Relaxed structures from a DFT study of interstitial Mg in ScAl7N8 (Cm)

They can include metastable forms and reference structures, such as a clean host or a free molecule. Learned potentials proposed many of the starting structures, and made any amorphous part.

A periodic cell (Al28MgN32Sc4, charge -4), relaxed in DD-RSH-CAM:
65
Lattice="-5.0116 6.3218 5.4805 5.0116 6.3218 -5.4805 -5.0257 6.3218 -5.484" pbc="T T T"
Al 0.292 11.145 -8.178
N -0.762 9.797 -7.584
Al -2.376 12.534 -7.403
N -0.444 12.668 -7.338
Al -2.6 9.451 -7.237
Al -0.23 6.623 -5.655
N 1.706 6.585 -5.692
Sc -0.038 9.326 -5.607
N -2.785 12.49 -5.554
N -2.915 6.36 -5.477
Al -5.011 9.443 -5.486
N 2.064 9.482 -5.497
Al -0.042 12.586 -5.453
Al -4.547 15.462 -5.546
N -3.074 9.438 -5.418
Sc -4.909 12.827 -5.364
Al -2.495 14.159 -4.691
N -5.588 7.925 -4.569
Al 2.539 7.875 -4.597
N -5.602 10.954 -4.599
Al -2.413 11.001 -4.558
Al -2.448 7.88 -4.498
N -0.559 11.064 -4.513
N -4.575 17.015 -4.512
N -0.626 7.902 -4.263
N -5.9 14.371 -4.328
Al -4.964 10.951 -2.864
N 2.002 7.85 -2.763
Al -4.935 7.878 -2.805
N -3.066 11.026 -2.765
Al 0 11.031 -2.753
N -3.132 14.263 -2.835
N -3.054 7.909 -2.678
N 1.777 4.682 -2.636
N -2.843 4.775 -2.605
Al -0.088 4.788 -2.649
Al 0.083 7.908 -2.59
Al -5.17 14.235 -2.515
N -5.538 9.413 -2.084
Al -7.385 9.465 -1.982
N -5.652 12.38 -1.993
N -0.695 12.592 -1.936
Al -2.6 12.677 -1.926
Al -2.438 3.106 -1.826
N -0.563 3.102 -1.835
N -0.59 6.358 -1.78
Al -7.495 12.603 -1.829
Al -2.432 6.377 -1.748
Al -2.446 9.505 -1.739
N -0.529 9.525 -1.745
N -7.456 9.559 -0.125
N -3.111 6.288 0.03
Sc -5.277 9.527 -0.04
N -3.098 9.516 0.056
Sc -0.217 12.414 0.056
Al -2.462 4.716 0.901
Al -7.718 11.078 0.915
Al -3.267 11.393 0.878
N -5.572 7.761 0.994
Al -2.699 7.852 0.971
N -5.293 11.32 0.981
Mg -1.384 10.013 1.397
N -3.107 4.712 2.712
Al -5.052 7.83 2.767
N -3.177 7.856 2.815

A periodic cell (Al28MgN32Sc4, charge +1, net moment 1 μB), relaxed in DD-RSH-CAM:
65
Lattice="-5.0116 6.3218 5.4805 5.0116 6.3218 -5.4805 -5.0257 6.3218 -5.484" pbc="T T T"
Sc 0.01 12.593 -10.908
Al -0.038 11.151 -7.936
N -0.629 9.412 -7.476
Al -2.509 9.467 -7.314
Al -2.479 12.707 -7.293
N -0.604 12.786 -7.302
N 2.002 6.358 -5.469
Al -4.982 9.481 -5.458
N -3.034 9.486 -5.472
N 2.11 9.471 -5.475
Sc 0.035 9.582 -5.524
Al 0.089 12.517 -5.492
N -2.964 12.651 -5.481
Al 0.078 6.368 -5.442
N -2.625 15.796 -5.398
Al -2.439 7.897 -4.575
Al -2.261 14.105 -4.567
N -0.57 7.847 -4.532
Al 2.57 7.938 -4.522
N -5.589 7.981 -4.526
N -5.584 10.995 -4.519
Al -2.483 11.082 -4.549
N -5.641 14.348 -4.467
N -0.638 11.151 -4.427
N -5.645 17.246 -4.422
Mg -4.075 15.838 -3.982
N -3.071 4.685 -2.816
Al -5.005 7.944 -2.775
N -3.106 7.874 -2.776
Al 0.001 7.901 -2.768
Al -5.002 11.044 -2.759
N -3.116 14.27 -2.786
Al 0.065 4.767 -2.696
N 1.955 4.771 -2.662
N 1.906 7.926 -2.718
N -3.121 11.096 -2.749
Al 0 11.078 -2.715
Al -5.108 14.104 -2.653
N -5.585 9.496 -1.966
Al -2.574 9.482 -1.994
Al -2.506 6.301 -1.864
N -0.628 6.329 -1.943
N -0.657 9.478 -1.889
N -0.626 12.637 -1.872
Al -2.39 3.166 -1.784
N -0.5 3.156 -1.834
Al -7.485 9.48 -1.818
Al -7.478 12.595 -1.805
N -5.567 12.573 -1.787
Al -2.504 12.655 -1.844
Al -0.92 9.487 -0.083
N -2.965 6.298 0.005
Sc -0.007 6.362 -0.007
Sc -5.067 9.454 -0.009
N -2.843 9.484 -0.023
N -7.938 12.633 0.004
Al -2.437 4.705 0.946
Al -7.255 11.162 0.904
N -5.423 7.732 1.004
Al -2.565 7.825 1.008
Al -2.548 11.143 1.024
N -5.413 11.185 0.998
N -3.088 4.729 2.77
Al -4.954 7.849 2.791
N -3.063 7.858 2.807

A periodic cell (Al28MgN32Sc4), relaxed in DD-RSH-CAM:
65
Lattice="-5.0116 6.3218 5.4805 5.0116 6.3218 -5.4805 -5.0257 6.3218 -5.484" pbc="T T T"
Al -0.022 11.045 -8.232
N -0.696 9.423 -7.467
N -0.611 12.628 -7.363
Al -2.504 12.658 -7.305
Al -2.638 9.509 -7.209
Al -4.637 16.071 -5.595
N -2.865 6.408 -5.511
N 1.931 6.361 -5.467
Sc -0.005 9.5 -5.496
N 2.064 9.468 -5.48
Al -0.195 12.508 -5.519
N -2.94 12.627 -5.472
N -2.635 15.844 -5.55
Sc -4.96 18.841 -5.467
Al -0.002 6.369 -5.445
Al -5.024 9.491 -5.419
N -3.083 9.502 -5.403
N -5.596 7.95 -4.529
Al -2.46 7.926 -4.517
N -0.577 7.867 -4.49
Al 2.565 7.911 -4.549
N -5.602 11.024 -4.517
Al -2.517 11.078 -4.487
Al -2.81 14.249 -4.532
N -4.735 14.558 -4.456
N -5.808 17.215 -4.451
N -0.658 11.079 -4.448
N -3.113 4.706 -2.797
Al -4.987 7.904 -2.774
Al -4.961 11.057 -2.758
Al 0.005 4.8 -2.684
N 1.89 4.76 -2.683
N -3.088 7.903 -2.715
Al 0.011 7.899 -2.725
N 1.926 7.902 -2.738
N -3.07 11.043 -2.67
Al 0.046 11.07 -2.699
Al -4.731 14.215 -2.617
N -2.874 14.223 -2.607
Al -7.439 9.503 -1.959
N -5.583 9.483 -2.026
Al -2.559 6.296 -1.868
N -0.663 6.35 -1.894
N -0.592 12.62 -1.886
Al -7.423 12.69 -1.87
Al -2.395 3.197 -1.799
N -0.514 3.201 -1.797
N -0.521 9.465 -1.801
Al -2.444 12.603 -1.787
N -5.493 12.666 -1.845
Al -2.454 9.451 -1.749
N -3.273 6.098 -0.13
Sc -5.283 9.503 -0.02
Sc -0.124 6.47 0.064
N -3.076 9.443 0.074
Al -3.334 7.672 0.847
Al -2.47 4.732 0.91
Al -2.667 11.132 0.941
Al -7.423 11.164 0.899
N -5.295 7.733 0.985
N -5.547 11.219 1.026
Mg -1.459 9.01 1.486
N -3.047 4.783 2.714
Al -5.063 7.888 2.83
N -3.112 7.945 2.773
